Relaxed surfaces of C3Ta4Pt2 (P-3m1)

Miller indices refer to the conventional cell with roughly a = 3.1 Å, c = 13.9 Å. A slab's termination, or an adsorbate's site, needn't be the most stable one. Unless it was free, the lattice is the bulk crystal's, which may come from another functional.

A (0001) slab with F added as an adsorbate (C12FPt8Ta16), relaxed in r2SCAN with the first 20 atoms held:
37
Lattice="6.2228 0 0 -3.1114 5.3891 0 0 0 26.6829" pbc="T T F"
Pt 1.556 0.898 6.25
Pt 4.667 0.898 6.25
Pt 0 3.593 6.25
Pt 3.111 3.593 6.25
Ta 0 0 8.248
Ta 3.111 0 8.248
Ta -1.556 2.695 8.248
Ta 1.556 2.695 8.248
C 0 1.796 9.463
C 3.111 1.796 9.463
C -1.556 4.491 9.463
C 1.556 4.491 9.463
Ta 1.556 0.898 10.754
Ta 4.667 0.898 10.754
Ta 0 3.593 10.754
Ta 3.111 3.593 10.754
C 0 0 12.091
C 3.111 0 12.091
C -1.556 2.695 12.091
C 1.556 2.695 12.091
Ta 0 1.796 13.428
Ta 3.111 1.804 13.425
Ta -1.562 4.487 13.425
Ta 1.562 4.487 13.425
C 1.56 0.896 14.717
C 4.663 0.896 14.717
C 0 3.598 14.717
C 3.111 3.593 14.721
Ta 0 0.012 15.934
Ta 3.111 0 15.923
Ta -1.545 2.689 15.934
Ta 1.545 2.689 15.934
Pt 0 1.796 17.94
Pt 3.111 1.818 17.931
Pt -1.575 4.48 17.931
Pt 1.575 4.48 17.931
F 0 1.796 19.927

A (0001) slab with F added as an adsorbate (C12FPt8Ta16), relaxed in r2SCAN with the first 20 atoms held:
37
Lattice="6.2228 0 0 -3.1114 5.3891 0 0 0 26.6829" pbc="T T F"
Pt 1.556 0.898 6.25
Pt 4.667 0.898 6.25
Pt 0 3.593 6.25
Pt 3.111 3.593 6.25
Ta 0 0 8.248
Ta 3.111 0 8.248
Ta -1.556 2.695 8.248
Ta 1.556 2.695 8.248
C 0 1.796 9.463
C 3.111 1.796 9.463
C -1.556 4.491 9.463
C 1.556 4.491 9.463
Ta 1.556 0.898 10.754
Ta 4.667 0.898 10.754
Ta 0 3.593 10.754
Ta 3.111 3.593 10.754
C 0 0 12.091
C 3.111 0 12.091
C -1.556 2.695 12.091
C 1.556 2.695 12.091
Ta -0.007 1.801 13.431
Ta 3.119 1.801 13.431
Ta -1.556 4.482 13.431
Ta 1.556 4.491 13.409
C 1.556 0.898 14.715
C 4.667 0.899 14.718
C 0 3.592 14.718
C 3.112 3.592 14.718
Ta 1.556 2.704 15.911
Ta 0.008 5.384 15.911
Ta 3.103 5.384 15.911
Ta -1.556 2.695 15.989
Pt 0.059 1.763 17.925
Pt 3.053 1.763 17.925
Pt 1.556 4.491 17.921
Pt -1.556 4.559 17.925
F 1.556 0.898 19.591

A (0001) slab with F added as an adsorbate (C12FPt8Ta16), relaxed in r2SCAN with the first 20 atoms held:
37
Lattice="6.2228 0 0 -3.1114 5.3891 0 0 0 26.6829" pbc="T T F"
Pt 1.556 0.898 6.25
Pt 4.667 0.898 6.25
Pt 0 3.593 6.25
Pt 3.111 3.593 6.25
Ta 0 0 8.248
Ta 3.111 0 8.248
Ta -1.556 2.695 8.248
Ta 1.556 2.695 8.248
C 0 1.796 9.463
C 3.111 1.796 9.463
C -1.556 4.491 9.463
C 1.556 4.491 9.463
Ta 1.556 0.898 10.754
Ta 4.667 0.898 10.754
Ta 0 3.593 10.754
Ta 3.111 3.593 10.754
C 0 0 12.091
C 3.111 0 12.091
C -1.556 2.695 12.091
C 1.556 2.695 12.091
Ta 0 1.798 13.422
Ta 3.111 1.796 13.437
Ta -1.554 4.49 13.422
Ta 1.554 4.49 13.422
C 1.559 0.9 14.717
C 4.663 0.9 14.717
C 0 3.593 14.719
C 3.111 3.588 14.717
Ta 0 0 15.887
Ta -1.541 2.703 15.945
Ta 1.541 2.703 15.945
Ta 0 5.372 15.945
Pt 0 1.713 17.919
Pt 3.111 1.796 17.926
Pt -1.628 4.532 17.919
Pt 1.628 4.532 17.919
F 0 0 19.611
